Relaxed point defects in Nd3SbTe2 (Immm)

Each is one defect in a periodic cell, named by the atoms that it adds and removes. Nearby atoms may have rearranged, and its site needn't be the most stable one. Unless it was free, the lattice is the bulk crystal's, which may come from another functional.

One interstitial H atom (HNd18Sb6Te12), relaxed in r2SCAN+rVV10 with the lattice free:
37
Lattice="-6.6976 -3.1325 6.7826 -6.6976 3.1325 -6.7826 0 -6.4173 -13.6365" pbc="T T T"
Nd -6.638 -3.279 -15.724
Sb -8.928 -3.275 -13.584
Sb -4.417 -3.331 -13.588
Te -11.205 -6.438 -11.387
Te -6.651 -6.438 -11.387
Nd -6.67 -3.262 -11.429
Te -6.677 -0.089 -11.341
Te -2.23 -6.243 -11.063
Te -8.928 -3.272 -9.136
Te -4.467 -3.238 -9.087
Nd -8.928 -0.114 -9.051
Nd -8.928 -6.427 -9.024
Nd -4.439 -0.073 -9.04
Nd -4.52 -6.411 -8.941
Sb -6.664 -0.141 -6.889
Sb -6.741 -6.463 -6.806
Nd -11.14 -3.293 -6.831
Nd -6.716 -3.293 -6.831
Nd -2.23 -3.233 -6.818
Nd -8.928 0.189 -4.783
Nd -4.5 -0.051 -4.689
Nd -4.488 -6.395 -4.646
Nd -8.928 -6.278 -4.612
Te -4.481 -3.221 -4.558
Te -8.928 -3.077 -4.561
Te -2.23 -0.045 -2.456
Te -6.691 -6.37 -2.304
Nd -6.719 -3.205 -2.257
Te -11.184 -0.026 -2.279
Te -6.671 -0.026 -2.279
Sb -4.494 -3.273 -0.106
Sb -8.928 -3.188 -0.045
Nd -4.201 -0.124 0.048
Nd -0.26 -0.124 0.048
Nd -8.928 -0.022 -0.007
H -2.23 -1.3 0.282
Nd -6.658 -3.184 2.094

One interstitial Cu atom (CuNd36Sb12Te24), relaxed in r2SCAN+rVV10 with the lattice free:
73
Lattice="0 -12.6848 0 -13.4587 6.3424 0 0 -6.3424 -13.5146" pbc="T T T"
Nd -11.193 -9.507 -11.36
Nd -6.709 -9.511 -11.37
Nd -11.233 -3.169 -11.37
Nd -6.749 -3.165 -11.36
Nd -2.242 -15.904 -11.348
Te -2.242 -6.386 -11.284
Te -2.242 -12.757 -11.242
Te -6.713 -12.681 -11.233
Nd -2.242 -9.639 -11.19
Te -11.229 -6.339 -11.233
Te -6.766 -6.338 -11.212
Te -11.176 0.004 -11.212
Te -13.452 -9.537 -9.051
Te -4.49 -3.195 -9.051
Te -8.952 -9.522 -9.034
Te -4.518 -9.538 -9.001
Te -13.424 -3.196 -9.001
Te -8.99 -3.18 -9.034
Nd -4.471 -12.709 -8.91
Nd -0.012 -12.709 -8.91
Nd -8.991 -6.35 -8.926
Nd -4.467 -6.365 -8.948
Nd -0.017 -6.365 -8.948
Nd -8.951 -0.008 -8.926
Nd -11.224 -9.53 -6.783
Nd -2.242 -9.536 -6.755
Sb -6.725 -6.358 -6.778
Sb -2.242 -6.368 -6.776
Nd -6.717 -3.188 -6.783
Nd -2.242 -3.194 -6.766
Sb -11.217 -0.016 -6.778
Sb -2.242 -12.71 -6.746
Nd -6.717 -9.53 -6.738
Sb -11.217 -6.358 -6.744
Nd -11.224 -3.188 -6.738
Sb -6.725 -0.016 -6.744
Nd -4.467 -12.708 -4.574
Nd -0.017 -12.708 -4.574
Nd -8.951 -6.35 -4.596
Nd -4.471 -6.367 -4.612
Nd -0.012 -6.367 -4.612
Nd -8.991 -0.008 -4.596
Te -8.99 -9.522 -4.487
Te -4.49 -9.537 -4.47
Te -13.452 -3.195 -4.47
Te -8.952 -3.18 -4.487
Te -4.518 -3.196 -4.52
Te -13.424 3.146 -4.52
Te -2.242 -6.415 -2.279
Te -11.176 -6.338 -2.31
Te -6.713 -6.339 -2.289
Nd -2.242 -3.297 -2.332
Te -11.229 0.004 -2.289
Te -6.766 0.004 -2.31
Nd -2.242 -9.561 -2.174
Nd -6.749 -9.507 -2.161
Nd -11.193 -3.165 -2.161
Nd -6.709 -3.169 -2.151
Te -2.242 -0.044 -2.237
Nd -11.233 3.173 -2.151
Sb -4.489 -9.484 -0.004
Nd -13.315 -6.271 -0.004
Nd -8.958 -6.333 -0.004
Nd -4.497 -6.325 -0.004
Sb -8.957 -3.158 -0.004
Sb -4.432 -3.155 -0.004
Sb -0.051 -3.155 -0.004
Sb -13.453 -3.142 -0.004
Cu -2.242 -1.621 -0.004
Nd -13.445 0.017 -0.004
Nd -8.983 0.009 -0.004
Nd -4.627 0.071 -0.004
Sb -8.985 3.184 -0.004

One interstitial Cl atom (ClNd36Sb12Te24), relaxed in r2SCAN+rVV10 with the lattice free:
73
Lattice="0 -12.7102 0.0134 -13.5246 6.3551 -0.0067 0 6.3696 -13.5544" pbc="T T T"
Te -2.252 -6.128 -11.582
Nd -2.252 -3.029 -11.455
Nd -11.283 3.203 -11.453
Nd -6.846 3.2 -11.495
Nd -11.182 9.556 -11.502
Nd -6.746 -3.152 -11.447
Nd -2.252 3.247 -11.436
Te -11.298 0.022 -11.292
Te -6.786 0.019 -11.308
Te -2.252 0.112 -11.303
Te -11.243 6.374 -11.314
Te -6.731 6.377 -11.298
Te -8.972 -3.177 -9.089
Te -4.498 -3.206 -9.107
Te -0.007 -3.206 -9.107
Te -4.83 3.041 -9.099
Te -9.057 3.178 -9.096
Cl -2.252 4.735 -9.107
Te -13.199 9.396 -9.106
Nd -9.022 -0.002 -8.983
Nd -4.517 -0.042 -8.978
Nd -13.512 6.313 -8.985
Nd -9.007 6.353 -8.99
Nd -4.486 -6.365 -8.937
Nd -0.018 -6.365 -8.937
Nd -6.725 -3.162 -6.789
Nd -2.252 -3.07 -6.795
Sb -11.275 0.008 -6.811
Sb -6.785 0.002 -6.811
Sb -2.252 0.083 -6.822
Nd -11.304 3.193 -6.796
Nd -6.844 3.176 -6.754
Nd -2.252 3.239 -6.81
Sb -11.244 6.357 -6.818
Sb -6.754 6.363 -6.818
Nd -11.185 -3.179 -6.747
Sb -2.252 -6.154 -6.578
Nd -4.519 0.04 -4.667
Nd -13.51 6.395 -4.674
Nd -4.551 -6.305 -4.579
Nd -9.029 0.013 -4.632
Nd -13.478 0.05 -4.586
Te -4.501 3.22 -4.562
Nd -9 6.368 -4.639
Te -0.004 -9.49 -4.549
Te -8.966 -3.165 -4.512
Te -4.505 -3.127 -4.504
Te 0.001 -3.127 -4.504
Te -9.063 3.19 -4.518
Te -6.78 0.04 -2.366
Te -11.249 6.395 -2.373
Te -6.774 -6.314 -2.287
Te -2.252 -6.295 -2.28
Te -11.255 0.042 -2.294
Te -2.252 0.061 -2.346
Nd -6.762 3.221 -2.25
Nd -2.252 -9.464 -2.221
Nd -11.267 -3.134 -2.243
Nd -6.768 -3.141 -2.195
Nd -2.252 -3.117 -2.209
Nd -11.261 3.215 -2.202
Sb -4.508 -9.478 -0.067
Nd -13.457 -6.301 -0.113
Sb -9.059 -3.163 -0.073
Sb -13.521 -3.123 -0.074
Nd -4.572 0.054 -0.119
Sb -8.97 3.192 -0.08
Nd -9.036 -6.339 -0.041
Nd -4.53 -6.304 -0.016
Sb -4.504 -3.125 -0.025
Sb 0 -3.125 -0.025
Nd -8.993 0.016 -0.048
Nd -13.499 0.051 -0.023

One interstitial B atom (BNd36Sb12Te24), relaxed in r2SCAN+rVV10 with the lattice free:
73
Lattice="0 -12.675 0 -13.3403 6.3375 0 0 -6.3375 -13.6412" pbc="T T T"
Sb -4.422 -15.927 -13.638
Nd -4.439 -12.751 -13.638
Nd -8.896 -12.69 -13.638
Sb -13.335 -9.589 -13.638
Sb -4.297 -9.603 -13.638
Sb -0.119 -9.603 -13.638
Sb -8.843 -9.517 -13.638
B -2.208 -8.436 -13.638
Nd -4.102 -6.485 -13.638
Nd -0.314 -6.485 -13.638
Nd -13.317 -6.413 -13.638
Nd -8.86 -6.353 -13.638
Sb -8.914 -3.179 -13.638
Nd -2.208 -15.764 -11.459
Nd -11.09 -9.5 -11.472
Nd -6.583 -9.52 -11.478
Nd -11.174 -3.182 -11.478
Nd -6.666 -3.163 -11.472
Te -6.671 -12.68 -11.358
Te -11.085 -6.343 -11.358
Te -6.565 -6.344 -11.398
Te -11.192 -0.006 -11.398
Te -2.208 -12.619 -11.331
Nd -2.208 -9.416 -11.256
Te -2.208 -6.192 -11.087
Te -8.845 -9.513 -9.172
Te -8.912 -3.175 -9.172
Te -13.304 -9.497 -9.112
Te -4.452 -3.159 -9.112
Nd -4.465 -12.671 -9.019
Te -4.486 -9.497 -9.033
Nd -13.292 -6.333 -9.019
Nd -8.843 -6.341 -9.039
Te -13.271 -3.159 -9.033
Nd -8.914 -0.004 -9.039
Nd -4.477 -6.328 -8.923
Nd -13.28 0.009 -8.923
Sb -6.7 -12.66 -6.856
Sb -2.208 -12.647 -6.863
Nd -11.032 -9.493 -6.851
Sb -11.056 -6.322 -6.856
Nd -6.724 -3.156 -6.851
Nd -6.724 -9.493 -6.784
Nd -2.208 -9.475 -6.804
Sb -6.7 -6.322 -6.778
Sb -2.208 -6.31 -6.771
Nd -11.032 -3.156 -6.784
Nd -2.208 -3.137 -6.831
Sb -11.056 0.015 -6.778
Nd -4.477 -12.666 -4.711
Nd -13.28 -6.328 -4.711
Nd -8.914 -6.341 -4.595
Nd -4.465 -6.333 -4.615
Te -4.486 -3.159 -4.601
Nd -13.292 0.004 -4.615
Nd -8.843 -0.004 -4.595
Te -13.271 3.178 -4.601
Te -8.912 -9.513 -4.463
Te -4.452 -9.497 -4.523
Te -13.304 -3.159 -4.523
Te -8.845 -3.175 -4.463
Te -2.208 -12.53 -2.548
Nd -2.208 -3.079 -2.378
Te -6.671 -6.343 -2.277
Te -2.208 -6.282 -2.304
Te -11.085 -0.005 -2.277
Nd -6.666 -9.501 -2.162
Nd -2.208 -9.427 -2.176
Te -11.192 -6.344 -2.237
Nd -11.09 -3.163 -2.162
Nd -6.583 -3.182 -2.156
Te -6.565 -0.006 -2.237
Nd -11.174 3.155 -2.156

One interstitial He atom (HeNd36Sb12Te24), relaxed in r2SCAN+rVV10 with the lattice free:
73
Lattice="0 -12.6789 0.0173 -13.4834 6.3394 -0.0087 0 -6.321 -13.4916" pbc="T T T"
Sb -4.489 -15.832 -13.476
Nd -8.978 -12.676 -13.463
Nd -4.463 -12.662 -13.481
Nd -0.012 -12.662 -13.481
Sb -13.469 -9.493 -13.485
Sb -4.49 -9.49 -13.476
Nd -8.98 -6.336 -13.471
Sb -13.468 -3.15 -13.484
Nd -2.237 -9.511 -11.365
Nd -2.237 -15.793 -11.335
Nd -11.232 -9.509 -11.308
Nd -6.749 -9.512 -11.321
Te -2.237 -6.269 -11.258
Nd -11.208 -3.173 -11.33
Nd -6.726 -3.17 -11.316
Te -6.725 -12.679 -11.208
Te -2.237 -12.646 -11.18
Te -11.233 -6.339 -11.217
Te -6.73 -6.342 -11.223
Te -11.228 -0.003 -11.231
He -2.237 -8.039 -9.148
Te -0.007 -15.854 -8.99
Te -8.986 -9.51 -9.013
Te -4.547 -9.543 -8.977
Te -13.41 -3.203 -8.986
Te -8.971 -3.17 -9.021
Te -4.467 -3.175 -9.008
Nd -4.504 -12.707 -8.88
Nd -13.454 -6.368 -8.888
Nd -8.977 -6.339 -8.9
Nd -4.548 -6.306 -8.888
Nd -13.409 0.034 -8.896
Nd -8.98 0 -8.908
Sb -2.237 -12.694 -6.728
Nd -2.237 -9.562 -6.666
Nd -11.214 -9.519 -6.735
Nd -6.784 -9.528 -6.714
Sb -11.223 -6.352 -6.725
Sb -6.737 -6.354 -6.72
Sb -2.237 -6.347 -6.729
Nd -11.174 -3.188 -6.723
Nd -6.744 -3.179 -6.744
Nd -2.237 -3.17 -6.714
Sb -11.22 -0.015 -6.728
Sb -6.734 -0.012 -6.734
Nd -4.486 -12.688 -4.552
Nd -13.471 -6.349 -4.561
Nd -8.978 -6.347 -4.575
Nd -4.487 -6.337 -4.555
Nd -13.47 0.002 -4.563
Nd -8.98 -0.008 -4.584
Te -4.502 -9.513 -4.461
Te -13.455 -3.174 -4.47
Te -4.492 -3.175 -4.466
Te -13.465 3.165 -4.474
Te -8.996 -9.516 -4.433
Te -8.962 -3.177 -4.442
Te -2.237 -12.687 -2.258
Te -11.21 -6.351 -2.258
Te -2.237 -6.349 -2.266
Te -11.22 -0.012 -2.255
Te -6.747 -0.012 -2.266
Nd -2.237 -9.516 -2.154
Te -6.738 -6.351 -2.246
Nd -11.235 -3.18 -2.155
Nd -2.237 -3.181 -2.154
Nd -11.239 3.157 -2.154
Nd -6.723 -9.519 -2.147
Nd -6.718 -3.182 -2.146
Nd -13.472 -6.339 -0.011
Sb -8.987 -3.184 0.005
Nd -4.485 0 -0.02
Sb -8.97 3.155 -0.004

One interstitial O atom (Nd36OSb12Te24), relaxed in r2SCAN+rVV10 with the lattice free:
73
Lattice="0 -12.6769 0 -13.4769 6.3385 0 0 -6.3384 -13.5268" pbc="T T T"
Nd -0.012 -18.883 -13.52
Sb -4.484 -15.726 -13.52
Sb -0.029 -15.726 -13.52
Nd -8.969 -12.628 -13.52
Nd -4.198 -12.488 -13.52
Nd -0.315 -12.488 -13.52
O -2.257 -11.169 -13.52
Sb -9.035 -9.462 -13.52
Sb -4.739 -9.305 -13.52
Nd -9.021 -6.29 -13.52
Nd -4.501 -6.206 -13.52
Sb -8.955 -3.124 -13.52
Sb -13.251 -2.966 -13.52
Nd -2.257 -9.741 -11.629
Nd -2.257 -15.96 -11.354
Te -11.207 -12.642 -11.252
Te -6.667 -12.641 -11.292
Nd -11.279 -9.479 -11.34
Nd -6.832 -9.475 -11.299
Te -2.257 -6.475 -11.257
Te -11.323 -6.303 -11.292
Te -6.783 -6.304 -11.252
Nd -11.158 -3.136 -11.299
Nd -6.711 -3.14 -11.34
Te -2.257 -12.862 -10.956
Te -4.457 -9.53 -9.099
Te -0.056 -9.53 -9.099
Te -0.015 -15.863 -9.002
Te -9.043 -9.484 -9.02
Nd -4.524 -6.349 -8.963
Te -4.498 -3.186 -9.002
Te -8.947 -3.146 -9.019
Nd -13.466 -0.01 -8.963
Nd -8.949 -12.655 -8.939
Nd -9.041 -6.317 -8.939
Nd -4.564 -12.695 -8.83
Nd -13.426 -6.357 -8.83
Nd -6.754 -9.516 -6.795
Nd -2.257 -9.539 -6.776
Sb -2.257 -6.367 -6.804
Sb -6.78 -6.349 -6.814
Nd -11.236 -3.178 -6.795
Sb -11.21 -0.011 -6.814
Sb -2.257 -12.706 -6.71
Nd -11.236 -9.516 -6.718
Sb -11.21 -6.349 -6.7
Nd -6.754 -3.178 -6.718
Nd -2.257 -3.201 -6.738
Sb -6.78 -0.011 -6.7
Nd -4.564 -6.357 -4.683
Nd -13.426 -0.018 -4.683
Nd -13.466 -6.349 -4.551
Nd -8.949 -6.317 -4.574
Nd -9.041 0.022 -4.574
Nd -4.524 -0.01 -4.551
Te -8.947 -9.484 -4.494
Te -4.498 -9.524 -4.511
Te -0.015 -9.524 -4.511
Te -9.043 -3.146 -4.494
Te -4.457 -3.191 -4.414
Te -0.056 -3.191 -4.414
Te -2.257 -6.523 -2.557
Te -11.207 -6.304 -2.261
Te -2.257 -0.137 -2.256
Te -6.783 0.035 -2.261
Nd -2.257 -9.622 -2.159
Nd -6.711 -9.479 -2.173
Te -6.667 -6.303 -2.221
Nd -11.279 -3.14 -2.173
Nd -6.832 -3.136 -2.214
Te -11.323 0.036 -2.221
Nd -11.158 3.202 -2.214
Nd -2.257 -3.403 -1.884

One interstitial N atom (NNd36Sb12Te24), relaxed in r2SCAN+rVV10 with the lattice free:
73
Lattice="0 -12.6805 0 -13.485 6.3403 0 0 -6.3402 -13.5388" pbc="T T T"
Nd -0.007 -18.984 -13.522
Nd -8.991 -12.672 -13.507
Sb -4.532 -9.499 -13.488
Sb -0.007 -9.477 -13.492
Nd -4.508 -6.332 -13.507
Sb -8.967 -3.159 -13.488
Nd -2.314 -15.832 -11.472
Nd -11.185 -9.492 -11.472
Nd -6.797 -9.537 -11.364
Nd -6.702 -3.197 -11.364
Te -6.7 -12.71 -11.279
Te -2.251 -12.664 -11.305
Nd -2.279 -9.502 -11.335
Te -6.799 -6.369 -11.279
Te -11.248 -6.324 -11.305
Nd -11.221 -3.162 -11.335
Te -2.215 -6.319 -11.205
Te -11.284 0.022 -11.205
Te -0.007 -15.65 -9.362
Nd -4.459 -12.708 -8.961
Nd -0.007 -12.562 -8.956
Te -9.078 -9.547 -9.011
Te -4.543 -9.547 -9.046
Te -0.007 -9.378 -9.037
Nd -9.04 -6.368 -8.961
Nd -4.587 -6.376 -8.996
Te -8.956 -3.207 -9.046
Te -4.422 -3.206 -9.011
Nd -8.912 -0.036 -8.996
Nd -0.007 -6.094 -8.653
Sb -2.229 -12.802 -6.776
Nd -11.577 -9.735 -6.776
Nd -6.782 -9.565 -6.776
Nd -2.26 -9.639 -6.776
Sb -2.513 -6.563 -6.776
Sb -11.271 -6.462 -6.776
Sb -6.798 -6.391 -6.776
N -0.007 -4.71 -6.776
Nd -1.923 -3.395 -6.776
Nd -11.239 -3.298 -6.776
Nd -6.718 -3.225 -6.776
Sb -10.987 -0.222 -6.776
Sb -6.702 -0.051 -6.776
Nd -0.007 -6.094 -4.9
Nd -4.459 -12.708 -4.592
Nd -0.007 -12.562 -4.596
Nd -9.04 -6.368 -4.592
Nd -4.587 -6.376 -4.557
Nd -8.912 -0.036 -4.557
Te -9.078 -9.547 -4.542
Te -4.543 -9.547 -4.507
Te -0.007 -9.378 -4.516
Te -8.956 -3.207 -4.507
Te -4.422 -3.206 -4.542
Te -0.007 -2.969 -4.191
Te -6.799 -6.369 -2.274
Te -2.215 -6.319 -2.348
Te -11.284 0.022 -2.348
Te -6.7 -0.029 -2.274
Te -2.251 -12.664 -2.247
Nd -6.797 -9.537 -2.189
Nd -2.279 -9.502 -2.218
Te -11.248 -6.324 -2.247
Nd -11.221 -3.162 -2.218
Nd -6.702 -3.197 -2.189
Nd -2.314 -3.152 -2.081
Nd -11.185 3.188 -2.081
Sb -4.532 -9.499 -0.065
Sb -0.007 -9.477 -0.061
Sb -8.967 -3.159 -0.065
Nd -4.508 -6.332 -0.046
Nd -0.007 -6.303 -0.031
Nd -8.991 0.009 -0.046

One interstitial Be atom (BeNd36Sb12Te24), relaxed in r2SCAN+rVV10 with the lattice free:
73
Lattice="0 -12.6812 -0.0743 -13.394 6.3406 0.0371 0 6.2618 -13.537" pbc="T T T"
Sb -4.464 -3.248 -13.585
Nd -0.007 -0.093 -13.572
Nd -4.47 -0.077 -13.547
Sb -8.945 3.093 -13.548
Sb -4.52 3.092 -13.541
Sb -0.007 3.077 -13.546
Nd -8.939 6.263 -13.51
Sb -8.888 9.433 -13.504
Nd -2.227 -3.284 -11.415
Nd -6.671 -3.239 -11.387
Te -11.082 -0.109 -11.397
Nd -11.181 3.057 -11.378
Nd -6.738 3.102 -11.35
Nd -2.251 3.064 -11.388
Te -2.326 6.232 -11.36
Nd -11.157 9.405 -11.351
Te -6.697 -0.07 -11.272
Te -2.235 -0.113 -11.271
Te -11.174 6.227 -11.233
Te -6.711 6.271 -11.235
Nd -0.007 -6.683 -9.377
Te -0.007 -3.413 -9.07
Te -8.933 -3.231 -9.1
Te -0.007 2.927 -9.079
Te -4.475 3.11 -9.063
Nd -4.457 -6.4 -9.014
Te -4.419 -3.225 -9.039
Nd -8.952 -0.06 -8.977
Te -8.989 3.116 -9.002
Nd -0.007 -0.196 -8.94
Nd -4.478 -0.057 -8.948
Nd -8.93 6.284 -8.911
Be -0.007 -5.06 -7.152
Sb -2.111 -6.36 -6.931
Sb -11.297 -0.02 -6.894
Sb -6.679 -6.366 -6.829
Nd -11.171 -3.197 -6.826
Nd -6.717 -3.2 -6.809
Sb -6.73 -0.026 -6.792
Sb -2.24 -0.017 -6.773
Nd -6.692 3.141 -6.772
Nd -2.237 3.143 -6.788
Nd -2.163 -3.167 -6.675
Sb -11.169 6.323 -6.736
Nd -11.246 3.173 -6.638
Nd -4.383 -6.348 -4.716
Nd -9.025 -0.007 -4.679
Te -0.007 -9.448 -4.565
Nd -0.007 -6.228 -4.553
Nd -4.491 0.006 -4.622
Nd -0.007 0.054 -4.603
Nd -8.917 6.346 -4.585
Te -8.954 -3.169 -4.534
Te -4.495 -3.178 -4.504
Te -8.914 3.163 -4.467
Te -4.454 3.171 -4.497
Te -0.007 -3.045 -4.324
Te -6.64 -6.342 -2.372
Te -11.146 -6.333 -2.322
Te -2.26 -6.337 -2.294
Te -11.149 0.004 -2.257
Te -6.769 -0.001 -2.335
Te -2.263 0.008 -2.285
Nd -2.241 -9.508 -2.233
Nd -11.167 -3.167 -2.195
Nd -6.737 -3.17 -2.198
Nd -2.273 -3.168 -2.157
Nd -6.671 3.171 -2.161
Nd -11.135 3.173 -2.12
Sb -0.007 -9.523 -0.063
Nd -8.87 -6.341 -0.076
Nd -4.538 0 -0.039
Nd -0.007 -0.008 -0.014

One interstitial C atom (CNd36Sb12Te24), relaxed in r2SCAN+rVV10 with the lattice free:
73
Lattice="0 -12.6807 0 -13.482 6.3404 0 0 -6.3404 -13.5523" pbc="T T T"
Sb -4.519 -15.812 -13.515
Sb -0.001 -15.791 -13.507
Nd -4.507 -12.646 -13.534
Nd -0.001 -12.616 -13.543
Sb -8.965 -9.472 -13.515
Nd -8.977 -6.305 -13.534
Nd -2.294 -9.465 -11.471
Nd -11.19 -3.124 -11.471
Nd -2.276 -15.816 -11.354
Nd -11.207 -9.476 -11.354
Nd -6.7 -9.509 -11.384
Nd -6.783 -3.169 -11.384
Te -6.777 -12.682 -11.283
Te -11.236 -12.637 -11.318
Te -6.706 -6.342 -11.283
Te -2.247 -6.296 -11.318
Te -2.223 -12.636 -11.242
Te -11.261 -6.295 -11.242
Te -0.001 -9.296 -9.355
Te -0.001 -15.724 -9.052
Te -8.947 -9.518 -9.06
Te -4.537 -3.178 -9.06
Nd -4.555 -12.688 -8.989
Te -4.424 -9.514 -9.033
Nd -8.929 -6.348 -8.989
Nd -4.456 -6.336 -8.973
Nd -0.001 -6.22 -8.976
Te -9.059 -3.174 -9.033
Nd -9.027 0.004 -8.973
Nd -0.001 -12.455 -8.73
Sb -2.473 -12.856 -6.787
C -0.001 -11.097 -6.787
Nd -1.938 -9.701 -6.787
Nd -11.224 -9.573 -6.787
Nd -6.706 -9.536 -6.787
Sb -11.01 -6.516 -6.787
Sb -6.696 -6.361 -6.787
Sb -2.223 -6.411 -6.787
Nd -11.546 -3.361 -6.787
Nd -6.777 -3.196 -6.787
Nd -2.26 -3.232 -6.787
Sb -11.26 -0.071 -6.787
Sb -6.787 -0.021 -6.787
Nd -0.001 -12.455 -4.843
Nd -8.929 -6.348 -4.584
Nd -4.456 -6.336 -4.6
Nd -0.001 -6.22 -4.597
Nd -9.027 0.004 -4.6
Nd -4.555 -0.007 -4.584
Te -8.947 -9.518 -4.513
Te -4.424 -9.514 -4.541
Te -9.059 -3.174 -4.541
Te -4.537 -3.178 -4.513
Te -0.001 -3.043 -4.521
Te -0.001 -9.296 -4.218
Te -2.223 -12.636 -2.332
Te -11.261 -6.295 -2.332
Te -6.706 -6.342 -2.29
Te -2.247 -6.296 -2.255
Te -11.236 0.044 -2.255
Te -6.777 -0.001 -2.29
Nd -6.7 -9.509 -2.189
Nd -6.783 -3.169 -2.189
Nd -2.276 -3.135 -2.219
Nd -11.207 3.205 -2.219
Nd -2.294 -9.465 -2.102
Nd -11.19 -3.124 -2.102
Sb -4.519 -3.132 -0.058
Sb -0.001 -3.11 -0.066
Sb -8.965 3.209 -0.058
Nd -0.001 -12.616 -0.03
Nd -8.977 -6.305 -0.039
Nd -4.507 0.035 -0.039
